Relaxed point defects in PoTe3Be4 (Pmn21)

Each is one defect in a periodic cell, named by the atoms that it adds and removes. Nearby atoms may have rearranged, and its site needn't be the most stable one. Unless it was free, the lattice is the bulk crystal's, which may come from another functional.

One interstitial H atom (Be24HPo6Te18, charge +1), relaxed in r2SCAN+rVV10:
49
Lattice="0 6.9354 -6.62 8.0151 0 -6.62 -8.0151 -6.9354 -6.62" pbc="T T T"
Be 0.007 -1.104 -17.297
Te 0.01 1.214 -16.535
Be -2.259 -2.475 -14.182
Be 0.016 -5.733 -14.098
Be 0.037 1.356 -14.106
Be 5.964 4.591 -14.078
Be -3.991 1.137 -14.022
Be 4.019 1.155 -14.004
H -1.531 -1.337 -13.397
Te -1.99 -4.633 -13.216
Te -4.074 -1.174 -13.222
Te -2.01 2.316 -13.216
Te 2.043 2.365 -13.206
Po 0.261 -0.984 -13.126
Be -1.961 -4.562 -10.764
Be 1.965 -4.565 -10.761
Be -4.004 -1.183 -10.762
Be 4.015 -1.185 -10.756
Be -1.963 2.373 -10.758
Be 1.964 2.378 -10.751
Be 6.053 2.352 -10.773
Be 3.997 5.758 -10.774
Be 0.03 -1.084 -10.559
Po -4 -5.751 -9.919
Te -6.005 -2.301 -9.941
Te -1.986 -2.277 -9.929
Te 2.029 -2.291 -9.891
Po -4.003 1.179 -9.913
Te 0.008 1.233 -9.884
Po 4.012 1.179 -9.909
Te 6.017 4.646 -9.932
Te 2 4.656 -9.918
Be -5.878 -2.45 -7.538
Be -2.04 -2.344 -7.467
Be 2.001 4.562 -7.48
Be 2.056 -2.304 -7.444
Be 4.011 1.134 -7.383
Be 0.001 1.221 -7.439
Te -6 -4.647 -6.597
Te -4.031 -1.163 -6.604
Te 4.017 -1.161 -6.6
Po -0.017 -1.142 -6.594
Te -2.008 2.32 -6.598
Te 2.012 2.306 -6.6
Po -0.007 5.787 -6.591
Be 1.952 2.348 -4.159
Be -0.01 -1.115 -4.063
Te -1.996 -2.288 -3.287
Te 0.004 1.197 -3.295

One interstitial H atom (Be24HPo6Te18, charge -1), loosely relaxed in r2SCAN+rVV10:
49
Lattice="0 6.9354 -6.62 8.0151 0 -6.62 -8.0151 -6.9354 -6.62" pbc="T T T"
Be 0.029 -1.2 -17.338
Te 0.024 1.046 -16.449
Be 0.031 -5.732 -14.17
Be -2.004 -2.363 -14.112
Be 2.065 -2.369 -14.122
Be -3.981 1.083 -14.075
Be 4.051 1.101 -14.086
Be 5.991 4.577 -14.093
Be 0.028 1.217 -14.042
Te -1.978 -4.653 -13.299
Te -3.969 -1.206 -13.236
Po 0.028 -1.147 -13.213
Te -2.002 2.294 -13.222
Te 2.051 2.308 -13.23
H 0.04 -3.567 -11.57
Be -1.149 -4.196 -11.067
Be 1.23 -4.215 -11.069
Be -3.977 -1.159 -10.768
Be 4.019 -1.202 -10.801
Be -1.998 2.325 -10.756
Be 6.06 2.338 -10.796
Be 1.989 2.378 -10.78
Be 4.013 5.791 -10.746
Be 0.021 -1.013 -10.648
Po -3.918 -5.735 -9.956
Te -5.973 -2.342 -9.95
Po -4.057 1.199 -9.958
Te -1.951 -2.225 -9.906
Te 2.009 -2.228 -9.906
Po 4.028 1.158 -9.925
Te 0.028 1.273 -9.916
Te 2.029 4.642 -9.92
Te 6.029 4.613 -9.941
Be -2.017 -2.372 -7.469
Be 2.073 -2.354 -7.465
Be 0.034 1.214 -7.47
Be 2.083 4.575 -7.467
Be 4.021 1.106 -7.38
Te -5.98 -4.657 -6.686
Te -3.989 -1.198 -6.631
Po 0.019 -1.162 -6.61
Te 4.028 -1.193 -6.6
Te -1.995 2.295 -6.628
Te 2.037 2.298 -6.603
Po 0.024 5.778 -6.627
Be 0.006 -1.151 -4.082
Be 2.012 2.281 -4.13
Te 0.006 1.162 -3.354
Te -1.998 -2.306 -3.306

One interstitial H atom (Be24HPo6Te18, atomic moments summing to 0.6 μB), loosely relaxed in r2SCAN+rVV10:
49
Lattice="0 6.9354 -6.62 8.0151 0 -6.62 -8.0151 -6.9354 -6.62" pbc="T T T"
Be -0.034 -1.115 -17.262
Te -0.012 1.213 -16.517
Be -2.351 -2.51 -14.189
Be -0.014 -5.707 -14.077
Be 0.049 1.345 -14.08
Be 5.955 4.61 -14.067
Be -4.015 1.141 -13.995
Be 4.021 1.145 -13.999
H -1.231 -1.85 -13.73
Te -2.057 -4.674 -13.219
Te -4.085 -1.163 -13.213
Te -2.008 2.323 -13.219
Te 2.058 2.399 -13.209
Po 0.418 -0.876 -13.052
Be -1.977 -4.56 -10.776
Be 1.942 -4.569 -10.76
Be -4.028 -1.189 -10.769
Be 4.011 -1.192 -10.773
Be -1.971 2.377 -10.761
Be 1.944 2.388 -10.755
Be 6.019 2.359 -10.784
Be 3.971 5.759 -10.778
Be 0.049 -1.063 -10.6
Te -1.98 -2.268 -9.957
Po -4.012 -5.748 -9.901
Te -6.027 -2.284 -9.894
Te 2.025 -2.294 -9.885
Po -4.014 1.179 -9.913
Te -0.004 1.246 -9.864
Po 3.984 1.172 -9.915
Te 5.96 4.629 -9.948
Te 1.977 4.667 -9.9
Be -5.86 -2.338 -7.46
Be -1.977 -2.345 -7.491
Be 2.086 -2.294 -7.45
Be 3.981 1.124 -7.38
Be 0.002 1.242 -7.426
Be 1.993 4.616 -7.442
Te -6.018 -4.595 -6.591
Te -3.913 -1.178 -6.612
Te 4 -1.152 -6.597
Po 0.026 -1.131 -6.6
Te -2.017 2.329 -6.605
Te 2.001 2.337 -6.584
Po -0.038 5.804 -6.572
Be -0.017 -1.1 -4.065
Be 1.942 2.369 -4.131
Te -1.998 -2.282 -3.281
Te -0.02 1.213 -3.286
